Relaxed structures from a DFT study of the reaction O-H* + Hf(NMe2)4 → O-Hf(NMe2)3* + HNMe2 (first ligand exchange) on β-Si3N4(0001) with 6.0 OH and 6.0 NH per nm²

They can include metastable forms and reference structures, such as a clean host or a free molecule. Learned potentials proposed many of the starting structures, and made any amorphous part.

A slab (H36N60O9Si45), relaxed in r2SCAN+rVV10 with the first 60 atoms held:
150
Lattice="13.1581 0 0 -6.5791 11.3953 0 0 0 30" pbc="T T F"
H 10.907 0.976 6
H 6.859 1.361 6
H 1.971 1.461 6
H 4.328 4.775 6
H 0.28 5.159 6
H 8.55 5.26 6
H -2.251 8.573 6
H 6.859 8.958 6
H 1.971 9.058 6
H 4.546 1.866 6.36
H -0.657 2.727 6.36
H 9.269 3.005 6.359
H -2.033 5.664 6.36
H 5.922 6.525 6.36
H 2.689 6.803 6.359
H 4.546 9.463 6.36
H -0.657 10.323 6.36
H -3.89 10.602 6.359
N 8.772 0 7.197
Si 10.487 0.212 7.197
Si 7.731 1.379 7.197
Si 1.52 2.207 7.197
N -0.203 2.392 7.197
N 4.609 2.426 7.197
N 8.752 2.779 7.197
N 2.193 3.798 7.197
Si 3.908 4.011 7.197
Si 1.152 5.177 7.197
Si 8.099 6.006 7.197
N -1.97 6.225 7.197
N 6.376 6.191 7.197
N 2.173 6.577 7.197
N -4.386 7.597 7.197
Si -2.672 7.809 7.197
Si 7.731 8.975 7.197
Si 1.52 9.804 7.197
N -0.203 9.989 7.197
N 4.609 10.023 7.197
N -4.406 10.375 7.197
N 4.386 0 8.649
N 10.985 1.02 8.649
N 1.97 1.372 8.649
N 6.783 1.406 8.649
Si 5.059 1.591 8.649
Si -1.152 2.42 8.649
Si 9.251 3.586 8.649
N -2.193 3.799 8.649
N 4.406 4.818 8.649
N 0.203 5.205 8.649
N 8.549 5.171 8.649
Si -1.52 5.389 8.649
Si 5.427 6.218 8.649
Si 2.672 7.384 8.649
N 4.386 7.597 8.649
N -2.173 8.617 8.649
N 1.97 8.969 8.649
N 6.782 9.003 8.649
Si 5.059 9.188 8.649
Si -1.152 10.017 8.649
Si -3.908 11.183 8.649
N 8.772 0 10.12
Si 10.492 0.199 10.098
Si 7.74 1.391 10.098
Si 1.505 2.209 10.098
N -0.221 2.397 10.1
N 4.613 2.408 10.1
N 8.766 2.791 10.1
N 2.193 3.798 10.12
Si 3.914 3.997 10.098
Si 1.161 5.189 10.098
Si 8.084 6.008 10.098
N -1.966 6.207 10.1
N 6.358 6.196 10.1
N 2.187 6.589 10.1
N -4.386 7.597 10.119
Si -2.666 7.795 10.098
Si 7.74 8.987 10.098
Si 1.505 9.806 10.098
N -0.221 9.994 10.1
N 4.613 10.005 10.1
N -4.392 10.388 10.1
N 10.995 0.995 11.549
N 1.943 1.376 11.548
N 6.799 1.428 11.549
N 4.417 4.793 11.549
N 0.22 5.226 11.549
N 8.521 5.174 11.549
N -2.163 8.592 11.549
N 1.943 8.973 11.549
N 6.799 9.025 11.549
Si 5.078 1.587 11.564
Si -1.164 2.405 11.564
Si 9.244 3.604 11.564
Si -1.5 5.386 11.564
Si 5.414 6.204 11.564
Si 2.665 7.403 11.564
Si 5.079 9.185 11.564
Si -1.165 10.002 11.564
Si -3.914 11.201 11.564
N 4.386 0 11.663
N -2.193 3.798 11.663
N 4.386 7.597 11.663
Si 10.469 0.223 13.016
Si 7.731 1.359 13.016
Si 1.538 2.217 13.016
N -0.166 2.417 12.969
N 4.567 2.444 12.969
N 8.758 2.733 12.969
Si 3.891 4.021 13.016
Si 1.152 5.157 13.016
Si 8.116 6.016 13.016
N -2.012 6.244 12.968
N 6.412 6.218 12.969
N 2.178 6.531 12.969
Si -2.689 7.82 13.016
Si 7.73 8.955 13.016
Si 1.537 9.814 13.016
N -0.167 10.016 12.969
N 4.569 10.043 12.969
N -4.402 10.331 12.969
N 8.772 0 13.141
N 2.193 3.798 13.141
N -4.386 7.597 13.141
H 4.105 1.824 13.634
H 9.526 2.643 13.634
H -0.473 3.126 13.635
H -2.471 5.624 13.635
H 2.945 6.442 13.635
H 6.106 6.928 13.634
H 4.108 9.423 13.635
H -3.634 10.241 13.634
H -0.472 10.726 13.634
H 1.87 0.442 14.255
O 10.921 1.092 14.321
O 6.751 1.317 14.319
O 2.064 1.39 14.32
H 11.84 1.394 14.262
H 6.025 1.958 14.253
H 8.448 4.239 14.253
O 4.344 4.89 14.319
O 0.174 5.113 14.321
H 5.263 5.198 14.253
O 8.642 5.188 14.32
H -0.547 5.759 14.264
H 1.868 8.04 14.26
O -2.236 8.689 14.32
O 6.751 8.913 14.32
H -1.318 8.995 14.256
O 2.064 8.988 14.321
H 6.028 9.556 14.257

A slab (C8H60HfN64O9Si45), relaxed in r2SCAN+rVV10 with the first 60 atoms held:
187
Lattice="13.1581 0 0 -6.5791 11.3953 0 0 0 30" pbc="T T F"
H 10.907 0.976 6
H 6.859 1.361 6
H 1.971 1.461 6
H 4.328 4.775 6
H 0.28 5.159 6
H 8.55 5.26 6
H -2.251 8.573 6
H 6.859 8.958 6
H 1.971 9.058 6
H 4.546 1.866 6.36
H -0.657 2.727 6.36
H 9.269 3.005 6.359
H -2.033 5.664 6.36
H 5.922 6.525 6.36
H 2.689 6.803 6.359
H 4.546 9.463 6.36
H -0.657 10.323 6.36
H -3.89 10.602 6.359
N 8.772 0 7.197
Si 10.487 0.212 7.197
Si 7.731 1.379 7.197
Si 1.52 2.207 7.197
N -0.203 2.392 7.197
N 4.609 2.426 7.197
N 8.752 2.779 7.197
N 2.193 3.798 7.197
Si 3.908 4.011 7.197
Si 1.152 5.177 7.197
Si 8.099 6.006 7.197
N -1.97 6.225 7.197
N 6.376 6.191 7.197
N 2.173 6.577 7.197
N -4.386 7.597 7.197
Si -2.672 7.809 7.197
Si 7.731 8.975 7.197
Si 1.52 9.804 7.197
N -0.203 9.989 7.197
N 4.609 10.023 7.197
N -4.406 10.375 7.197
N 4.386 0 8.649
N 10.985 1.02 8.649
N 1.97 1.372 8.649
N 6.783 1.406 8.649
Si 5.059 1.591 8.649
Si -1.152 2.42 8.649
Si 9.251 3.586 8.649
N -2.193 3.799 8.649
N 4.406 4.818 8.649
N 0.203 5.205 8.649
N 8.549 5.171 8.649
Si -1.52 5.389 8.649
Si 5.427 6.218 8.649
Si 2.672 7.384 8.649
N 4.386 7.597 8.649
N -2.173 8.617 8.649
N 1.97 8.969 8.649
N 6.782 9.003 8.649
Si 5.059 9.188 8.649
Si -1.152 10.017 8.649
Si -3.908 11.183 8.649
N 8.767 -0.001 10.112
Si 10.489 0.202 10.106
Si 7.74 1.391 10.099
Si 1.509 2.209 10.099
N -0.212 2.403 10.092
N 4.618 2.409 10.102
N 8.75 2.797 10.096
N 2.196 3.8 10.129
Si 3.916 3.997 10.099
Si 1.159 5.188 10.101
Si 8.081 6.006 10.1
N -1.964 6.211 10.096
N 6.355 6.198 10.102
N 2.187 6.587 10.097
N 8.769 7.599 10.128
Si -2.666 7.794 10.094
Si 7.737 8.991 10.102
Si 1.509 9.807 10.096
N -0.219 9.989 10.098
N 4.611 10.005 10.099
N -4.389 10.389 10.104
N 10.978 1 11.54
Si -1.18 2.403 11.543
N -2.164 8.59 11.547
N 1.946 8.97 11.547
N 1.979 1.389 11.559
N 6.806 1.433 11.558
Si 5.089 1.587 11.563
Si 9.237 3.603 11.561
N 10.947 3.798 11.611
N 4.418 4.789 11.557
N 0.215 5.222 11.552
N 8.506 5.178 11.558
Si -1.508 5.367 11.551
Si 5.41 6.21 11.565
Si 2.666 7.399 11.56
N 6.801 9.045 11.56
Si 5.07 9.202 11.572
Si -1.154 9.997 11.56
Si -3.895 11.21 11.555
N 4.386 7.604 11.666
N -2.178 11.392 11.663
N -0.188 2.431 12.917
Si 7.756 1.361 13.021
Si 1.47 2.226 13.003
N 4.558 2.436 12.972
N 8.777 2.744 12.986
Si 3.879 4.012 13.018
Si 1.125 5.148 13.032
Si 8.111 6.024 13.023
N -2.035 6.218 12.954
N 6.405 6.239 12.977
N 2.188 6.506 12.952
Si -2.684 7.801 13.003
Si 7.733 8.98 13.025
Si 1.557 9.829 13.01
N -0.158 10.015 12.971
N 4.574 10.051 12.99
N -4.379 10.36 12.993
N 8.789 0.003 13.14
Si 10.519 0.284 13.085
N 2.179 3.782 13.187
N -4.388 7.615 13.171
H 4.127 1.806 13.645
H 9.593 2.573 13.59
H -2.5 5.592 13.612
H 2.954 6.429 13.619
H 6.102 6.969 13.622
H 4.05 9.434 13.612
H -3.586 10.219 13.623
H -0.452 10.753 13.612
H -0.797 2.14 13.702
H 1.834 0.322 14.017
H -1.246 8.991 14.114
H 5.944 9.566 14.087
H 6.041 1.986 14.225
H 8.512 4.217 14.177
H 5.283 5.22 14.172
H -0.597 5.814 14.181
H 1.867 8.023 14.209
O 11.006 1.194 14.276
O 1.837 1.276 14.331
O 6.753 1.332 14.318
O 4.38 4.878 14.312
O 0.17 5.239 14.346
O 8.625 5.178 14.319
O -2.149 8.656 14.286
O 2.065 8.97 14.308
O 6.726 9.008 14.311
H 12.316 1.093 15.406
H -1.776 10.453 15.804
H 2.557 4.752 15.864
H 1.104 3.789 15.987
H -3.665 8.805 16.038
H 4.541 0.721 16.317
N -0.473 1.08 16.383
H 6.121 10.359 16.433
C 2.025 4.054 16.518
N -3.721 10.856 16.535
H -0.903 3.142 16.566
C -2.281 11.074 16.551
Hf 1.788 1.158 16.729
H 4.529 11.098 16.672
N 2.823 2.882 16.812
H -5.149 9.337 16.823
C -4.067 9.473 16.805
H 10.885 2.07 16.88
H 4.726 3.791 16.858
C 5.593 11.188 16.908
C -1.198 2.199 17.027
H 1.739 4.601 17.432
C 4.05 3.212 17.501
H -1.839 10.838 17.531
H 4.573 2.311 17.826
H -3.662 9.143 17.774
H 5.737 11.145 17.986
H -0.964 2.223 18.091
H 3.849 3.818 18.398
N 1.462 1.07 18.753
H -5.206 10.366 18.931
H 1.455 3.157 19.041
C -5.249 11.262 19.549
C 1.366 2.233 19.613
H -6.201 11.242 20.104
H 0.406 2.262 20.153
H -4.447 11.188 20.299
H 2.157 2.233 20.378

A slab (C8H60HfN64O9Si45), relaxed in r2SCAN+rVV10 with the first 60 atoms held:
187
Lattice="13.1581 0 0 -6.5791 11.3953 0 0 0 30" pbc="T T F"
H 10.907 0.976 6
H 6.859 1.361 6
H 1.971 1.461 6
H 4.328 4.775 6
H 0.28 5.159 6
H 8.55 5.26 6
H -2.251 8.573 6
H 6.859 8.958 6
H 1.971 9.058 6
H 4.546 1.866 6.36
H -0.657 2.727 6.36
H 9.269 3.005 6.359
H -2.033 5.664 6.36
H 5.922 6.525 6.36
H 2.689 6.803 6.359
H 4.546 9.463 6.36
H -0.657 10.323 6.36
H -3.89 10.602 6.359
N 8.772 0 7.197
Si 10.487 0.212 7.197
Si 7.731 1.379 7.197
Si 1.52 2.207 7.197
N -0.203 2.392 7.197
N 4.609 2.426 7.197
N 8.752 2.779 7.197
N 2.193 3.798 7.197
Si 3.908 4.011 7.197
Si 1.152 5.177 7.197
Si 8.099 6.006 7.197
N -1.97 6.225 7.197
N 6.376 6.191 7.197
N 2.173 6.577 7.197
N -4.386 7.597 7.197
Si -2.672 7.809 7.197
Si 7.731 8.975 7.197
Si 1.52 9.804 7.197
N -0.203 9.989 7.197
N 4.609 10.023 7.197
N -4.406 10.375 7.197
N 4.386 0 8.649
N 10.985 1.02 8.649
N 1.97 1.372 8.649
N 6.783 1.406 8.649
Si 5.059 1.591 8.649
Si -1.152 2.42 8.649
Si 9.251 3.586 8.649
N -2.193 3.799 8.649
N 4.406 4.818 8.649
N 0.203 5.205 8.649
N 8.549 5.171 8.649
Si -1.52 5.389 8.649
Si 5.427 6.218 8.649
Si 2.672 7.384 8.649
N 4.386 7.597 8.649
N -2.173 8.617 8.649
N 1.97 8.969 8.649
N 6.782 9.003 8.649
Si 5.059 9.188 8.649
Si -1.152 10.017 8.649
Si -3.908 11.183 8.649
N 8.767 -0.001 10.112
Si 10.489 0.203 10.106
Si 7.74 1.391 10.099
Si 1.509 2.209 10.1
N -0.212 2.404 10.092
N 4.618 2.409 10.102
N 8.75 2.797 10.096
N 2.196 3.8 10.129
Si 3.916 3.997 10.1
Si 1.159 5.188 10.101
Si 8.081 6.006 10.1
N -1.964 6.211 10.096
N 6.355 6.198 10.102
N 2.188 6.587 10.097
N 8.769 7.598 10.128
Si -2.667 7.794 10.094
Si 7.737 8.991 10.101
Si 1.509 9.807 10.096
N -0.219 9.989 10.098
N 4.611 10.005 10.099
N -4.389 10.389 10.104
N 10.978 1 11.54
Si -1.18 2.403 11.544
N -2.163 8.591 11.546
N 1.945 8.97 11.547
N 1.978 1.388 11.558
N 6.806 1.433 11.557
Si 5.089 1.587 11.563
Si 9.237 3.603 11.561
N 10.947 3.799 11.611
N 4.418 4.788 11.557
N 0.215 5.222 11.552
N 8.507 5.177 11.557
Si -1.508 5.368 11.551
Si 5.41 6.209 11.565
Si 2.666 7.399 11.56
N 6.801 9.044 11.559
Si 5.07 9.201 11.572
Si -1.154 9.997 11.56
Si -3.895 11.209 11.555
N 4.386 7.604 11.665
N -2.179 11.392 11.662
N -0.188 2.432 12.918
Si 7.756 1.361 13.021
Si 1.47 2.225 13.004
N 4.557 2.435 12.972
N 8.777 2.743 12.985
Si 3.878 4.011 13.019
Si 1.126 5.148 13.032
Si 8.111 6.024 13.023
N -2.035 6.219 12.955
N 6.406 6.239 12.977
N 2.188 6.505 12.951
Si -2.684 7.802 13.003
Si 7.734 8.979 13.024
Si 1.557 9.829 13.009
N -0.158 10.016 12.97
N 4.573 10.051 12.99
N -4.378 10.359 12.993
N 8.789 0.004 13.139
Si 10.519 0.285 13.085
N 2.179 3.781 13.185
N -4.387 7.615 13.169
H 4.127 1.805 13.645
H 9.593 2.573 13.59
H -2.499 5.593 13.612
H 2.954 6.429 13.62
H 6.102 6.967 13.623
H 4.049 9.434 13.612
H -3.586 10.219 13.623
H -0.453 10.754 13.611
H -0.798 2.14 13.703
H 1.835 0.319 14.012
H -1.248 8.996 14.112
H 5.942 9.564 14.082
H 6.041 1.984 14.228
H 8.513 4.218 14.177
H 5.283 5.217 14.174
H -0.594 5.816 14.185
H 1.867 8.024 14.209
O 11.005 1.195 14.276
O 1.835 1.271 14.33
O 6.754 1.331 14.318
O 4.379 4.878 14.312
O 0.172 5.239 14.347
O 8.626 5.178 14.319
O -2.151 8.66 14.284
O 2.065 8.97 14.307
O 6.724 9.006 14.308
H 12.313 1.084 15.41
H 2.558 4.729 15.864
H -1.746 10.394 15.911
H 1.113 3.752 15.952
H -3.657 8.784 16.041
H 4.576 0.67 16.397
N -0.475 1.058 16.386
H 6.105 10.336 16.403
C 2.019 4.025 16.504
N -3.717 10.834 16.544
H -0.874 3.122 16.627
C -2.275 11.03 16.627
Hf 1.786 1.135 16.73
H 4.52 11.082 16.667
N 2.82 2.859 16.814
H -5.171 9.325 16.759
C -4.088 9.452 16.792
H 10.888 2.063 16.87
H 4.724 3.765 16.9
C 5.587 11.162 16.895
C -1.198 2.17 17.048
H 1.706 4.567 17.412
C 4.029 3.196 17.532
H -1.886 10.793 17.629
H -3.731 9.114 17.777
H 4.539 2.297 17.883
H 5.741 11.101 17.971
H -0.989 2.155 18.117
H 3.805 3.813 18.415
N 1.459 1.047 18.754
H -5.207 10.342 18.925
H 1.426 3.135 19.047
C -5.252 11.237 19.546
C 1.348 2.208 19.615
H -6.206 11.214 20.098
H 0.387 2.224 20.154
H -4.452 11.16 20.299
H 2.138 2.216 20.382

A slab (C8H60HfN64O9Si45), relaxed in r2SCAN+rVV10 with the first 60 atoms held:
187
Lattice="13.1581 0 0 -6.5791 11.3953 0 0 0 30" pbc="T T F"
H 10.907 0.976 6
H 6.859 1.361 6
H 1.971 1.461 6
H 4.328 4.775 6
H 0.28 5.159 6
H 8.55 5.26 6
H -2.251 8.573 6
H 6.859 8.958 6
H 1.971 9.058 6
H 4.546 1.866 6.36
H -0.657 2.727 6.36
H 9.269 3.005 6.359
H -2.033 5.664 6.36
H 5.922 6.525 6.36
H 2.689 6.803 6.359
H 4.546 9.463 6.36
H -0.657 10.323 6.36
H -3.89 10.602 6.359
N 8.772 0 7.197
Si 10.487 0.212 7.197
Si 7.731 1.379 7.197
Si 1.52 2.207 7.197
N -0.203 2.392 7.197
N 4.609 2.426 7.197
N 8.752 2.779 7.197
N 2.193 3.798 7.197
Si 3.908 4.011 7.197
Si 1.152 5.177 7.197
Si 8.099 6.006 7.197
N -1.97 6.225 7.197
N 6.376 6.191 7.197
N 2.173 6.577 7.197
N -4.386 7.597 7.197
Si -2.672 7.809 7.197
Si 7.731 8.975 7.197
Si 1.52 9.804 7.197
N -0.203 9.989 7.197
N 4.609 10.023 7.197
N -4.406 10.375 7.197
N 4.386 0 8.649
N 10.985 1.02 8.649
N 1.97 1.372 8.649
N 6.783 1.406 8.649
Si 5.059 1.591 8.649
Si -1.152 2.42 8.649
Si 9.251 3.586 8.649
N -2.193 3.799 8.649
N 4.406 4.818 8.649
N 0.203 5.205 8.649
N 8.549 5.171 8.649
Si -1.52 5.389 8.649
Si 5.427 6.218 8.649
Si 2.672 7.384 8.649
N 4.386 7.597 8.649
N -2.173 8.617 8.649
N 1.97 8.969 8.649
N 6.782 9.003 8.649
Si 5.059 9.188 8.649
Si -1.152 10.017 8.649
Si -3.908 11.183 8.649
Si 10.486 0.199 10.096
Si 7.738 1.39 10.097
Si 1.508 2.209 10.102
N -0.217 2.392 10.096
N 4.615 2.408 10.101
N 8.756 2.793 10.097
N 2.195 3.799 10.123
Si 3.915 3.997 10.098
Si 1.16 5.19 10.101
Si 8.084 6.01 10.098
N -1.966 6.206 10.098
N 6.358 6.201 10.099
N 2.19 6.588 10.098
N -4.386 7.599 10.123
Si -2.664 7.793 10.097
Si 7.74 8.991 10.1
Si 1.504 9.805 10.096
N -0.221 9.992 10.1
N 4.613 10.006 10.102
N -4.392 10.392 10.104
N 2.188 11.393 10.112
N 10.975 0.999 11.54
N 4.424 4.793 11.547
N -2.161 8.588 11.55
N 1.945 8.97 11.546
N 1.966 1.387 11.562
N 6.8 1.429 11.551
Si 5.081 1.586 11.563
Si -1.175 2.402 11.552
Si 9.238 3.606 11.559
N 10.953 3.795 11.638
N 0.219 5.231 11.55
N 8.515 5.177 11.551
Si -1.502 5.373 11.558
Si 5.416 6.21 11.562
Si 2.665 7.399 11.563
N 6.803 9.034 11.555
Si 5.08 9.192 11.569
Si -1.162 9.998 11.564
Si -3.908 11.206 11.566
N 4.387 7.603 11.667
N -2.187 11.393 11.666
N -0.16 2.441 12.908
Si 10.487 0.242 13.024
Si 7.739 1.356 13.013
Si 1.507 2.235 13.013
N 4.567 2.443 12.972
N 8.758 2.738 12.972
Si 3.894 4.025 13.014
Si 1.139 5.15 13.027
Si 8.118 6.023 13.018
N -2.019 6.224 12.96
N 6.415 6.234 12.969
N 2.178 6.524 12.964
Si -2.678 7.804 13.012
Si 7.738 8.968 13.022
Si 1.543 9.816 13.009
N -0.163 10.012 12.971
N 4.578 10.05 12.987
N -4.392 10.344 12.98
N 2.199 11.393 13.125
N 2.2 3.8 13.159
N -4.38 7.606 13.158
H 4.128 1.813 13.642
H 9.538 2.639 13.623
H -2.472 5.602 13.628
H 2.948 6.432 13.626
H 6.114 6.959 13.62
H 4.076 9.429 13.624
H -0.468 10.727 13.632
H -3.629 10.253 13.651
H -0.631 2.726 13.758
H 1.866 0.421 14.241
H 8.455 4.233 14.225
H 5.296 5.23 14.175
H 1.882 8.034 14.234
H -1.263 8.97 14.199
H 5.988 9.551 14.171
O 10.925 1.176 14.258
O 6.761 1.316 14.323
H 6.042 1.963 14.254
O 4.388 4.901 14.3
O 0.188 5.16 14.349
O 8.631 5.184 14.321
H -0.549 5.784 14.261
O -2.172 8.641 14.315
O 6.735 8.939 14.311
O 2.071 8.984 14.313
O 1.897 1.391 14.38
H 11.596 0.961 14.995
H -2.355 11.038 15.086
H 3.166 3.131 15.788
H -4.01 8.898 15.909
H 3.999 1.056 16.122
H 2.281 4.622 16.081
C -2.696 11.362 16.085
H 4.101 10.722 16.203
N -4.055 10.974 16.394
N 12.21 0.772 16.531
H 10.332 1.766 16.537
H 5.722 10.057 16.483
C 2.658 3.709 16.558
H -1.419 2.818 16.757
C -4.19 9.572 16.751
H -1.98 10.936 16.803
C 5.031 10.853 16.776
Hf 1.125 0.979 16.942
C 11.32 1.841 17.008
H -5.199 9.376 17.123
N 1.592 2.943 17.159
H 3.412 4.011 17.302
H -3.482 9.296 17.548
H 0.486 4.613 17.829
H 4.781 10.705 17.834
H 11.16 1.805 18.093
C 0.952 3.696 18.22
H 0.17 3.109 18.709
N 1.051 0.39 18.896
H -3.459 11.379 18.891
H 1.672 3.995 18.997
H 12.187 0.741 19.36
C 2.281 0.044 19.586
C -0.029 0.495 19.848
H -4.383 10.467 20.095
H 2.534 0.79 20.354
H 6.401 10.943 20.388
H 0.165 1.268 20.609

A slab (C8H60HfN64O9Si45), relaxed in r2SCAN+rVV10 with the first 60 atoms held:
187
Lattice="13.1581 0 0 -6.5791 11.3953 0 0 0 30" pbc="T T F"
H 10.907 0.976 6
H 6.859 1.361 6
H 1.971 1.461 6
H 4.328 4.775 6
H 0.28 5.159 6
H 8.55 5.26 6
H -2.251 8.573 6
H 6.859 8.958 6
H 1.971 9.058 6
H 4.546 1.866 6.36
H -0.657 2.727 6.36
H 9.268 3.005 6.359
H -2.033 5.664 6.36
H 5.922 6.525 6.36
H 2.69 6.803 6.359
H 4.546 9.463 6.36
H -0.657 10.323 6.36
H -3.89 10.602 6.359
N 8.772 0 7.197
Si 10.487 0.212 7.197
Si 7.731 1.378 7.197
Si 1.52 2.207 7.197
N -0.203 2.392 7.197
N 4.609 2.426 7.197
N 8.752 2.779 7.197
N 2.193 3.798 7.197
Si 3.908 4.011 7.197
Si 1.152 5.177 7.197
Si 8.099 6.006 7.197
N -1.97 6.225 7.197
N 6.376 6.19 7.197
N 2.173 6.577 7.197
N -4.386 7.597 7.197
Si -2.672 7.809 7.197
Si 7.731 8.975 7.197
Si 1.52 9.804 7.197
N -0.203 9.989 7.197
N 4.609 10.023 7.197
N -4.406 10.375 7.197
N 4.386 0 8.649
N 10.985 1.02 8.649
N 1.97 1.372 8.649
N 6.782 1.406 8.649
Si 5.059 1.591 8.649
Si -1.152 2.42 8.649
Si 9.251 3.586 8.649
N -2.193 3.798 8.649
N 4.406 4.818 8.649
N 0.203 5.205 8.649
N 8.549 5.171 8.649
Si -1.52 5.39 8.649
Si 5.427 6.218 8.649
Si 2.672 7.384 8.649
N 4.386 7.597 8.649
N -2.173 8.617 8.649
N 1.97 8.969 8.649
N 6.782 9.003 8.649
Si 5.059 9.188 8.649
Si -1.152 10.017 8.649
Si -3.908 11.183 8.649
Si 10.488 0.204 10.107
Si 7.738 1.39 10.096
Si 1.51 2.211 10.097
N -0.214 2.4 10.098
N 4.618 2.411 10.1
N 8.757 2.793 10.096
N 2.196 3.802 10.122
Si 3.914 3.998 10.099
Si 1.159 5.188 10.102
Si 8.083 6.006 10.1
N -1.964 6.207 10.101
N 6.357 6.197 10.101
N 2.187 6.588 10.098
N -4.387 7.596 10.127
Si -2.664 7.792 10.098
Si 7.739 8.989 10.098
Si 1.505 9.806 10.096
N -0.222 9.988 10.101
N 4.61 10.008 10.099
N -4.391 10.388 10.1
N 2.186 11.394 10.117
N 10.971 1.001 11.549
N 1.993 1.396 11.541
N 1.943 8.968 11.547
N 6.797 9.031 11.549
N 6.798 1.432 11.551
Si 5.077 1.586 11.561
Si -1.163 2.393 11.564
Si 9.249 3.6 11.557
N 10.961 3.794 11.636
N 4.421 4.792 11.554
N 0.22 5.224 11.558
N 8.514 5.17 11.554
Si -1.501 5.371 11.562
Si 5.412 6.209 11.562
Si 2.669 7.399 11.558
N -2.164 8.585 11.555
Si 5.072 9.199 11.567
Si -1.163 9.995 11.562
Si -3.907 11.209 11.557
N 4.388 7.604 11.663
N -2.186 11.39 11.665
N -0.16 2.372 12.934
Si 7.744 1.358 13.005
Si 1.516 2.214 13.012
N 4.569 2.437 12.977
N 8.775 2.735 12.978
Si 3.886 4.017 13.017
Si 1.141 5.152 13.033
Si 8.111 6.01 13.02
N -2.022 6.229 12.969
N 6.407 6.228 12.974
N 2.194 6.519 12.959
Si -2.691 7.808 13.018
Si 7.731 8.96 13.01
Si 1.543 9.819 13.007
N -0.168 10.01 12.974
N 4.569 10.052 12.983
N -4.391 10.33 12.966
Si 10.503 0.271 13.074
N 2.194 11.392 13.149
N 2.19 3.793 13.165
N 8.766 7.596 13.168
H 4.067 1.814 13.611
H 9.599 2.556 13.567
H -2.482 5.6 13.626
H 2.971 6.42 13.612
H 6.108 6.961 13.617
H 4.065 9.425 13.61
H -3.61 10.227 13.614
H -0.466 10.745 13.614
H -0.728 2.134 13.756
H 8.513 4.188 14.13
H 5.974 9.571 14.123
H 1.859 0.414 14.188
H 5.995 1.956 14.169
H 5.277 5.215 14.195
H -0.565 5.831 14.192
H 1.884 8.008 14.177
H -1.303 9.006 14.196
O 10.949 1.172 14.3
O 6.748 1.35 14.311
O 2.033 1.364 14.316
O 4.37 4.882 14.32
O 8.618 5.146 14.312
O -2.211 8.676 14.32
O 2.049 8.96 14.31
O 6.72 8.957 14.297
O 0.195 5.246 14.355
H 10.295 1.078 15.659
H -0.374 3.564 15.918
H -0.212 1.808 15.965
H 8.127 0.016 16.074
H 8.299 2.35 16.069
H -5.415 10.18 16.15
H 2.942 10.391 16.42
C 0.012 2.735 16.52
H 1.104 2.819 16.557
H 9.769 3.172 16.649
N 9.874 1.064 16.661
H 5.673 8.936 16.723
C 2.404 11.283 16.74
C 9.108 2.319 16.804
H 1.487 0.336 16.952
C -5.504 10.731 17.093
N 6.269 10.806 17.522
C 5.665 9.49 17.669
H 8.662 2.386 17.799
H -4.892 10.21 17.841
H 2.045 11.146 17.763
N -0.586 2.696 17.854
Hf 11.65 0.943 17.995
H 4.619 9.573 17.998
H -0.776 4.779 18.109
H 6.192 8.884 18.419
C -0.353 3.9 18.613
H 0.722 4.086 18.739
H 10.158 2.647 19.649
H -0.801 3.82 19.605
N 10.898 0.679 19.843
C 10.17 1.821 20.371
H 4.955 10.153 20.381
H 9.125 1.57 20.599
C 4.383 10.986 20.792
H 3.381 10.618 21.053
H 10.631 2.205 21.292
H 4.869 11.299 21.726
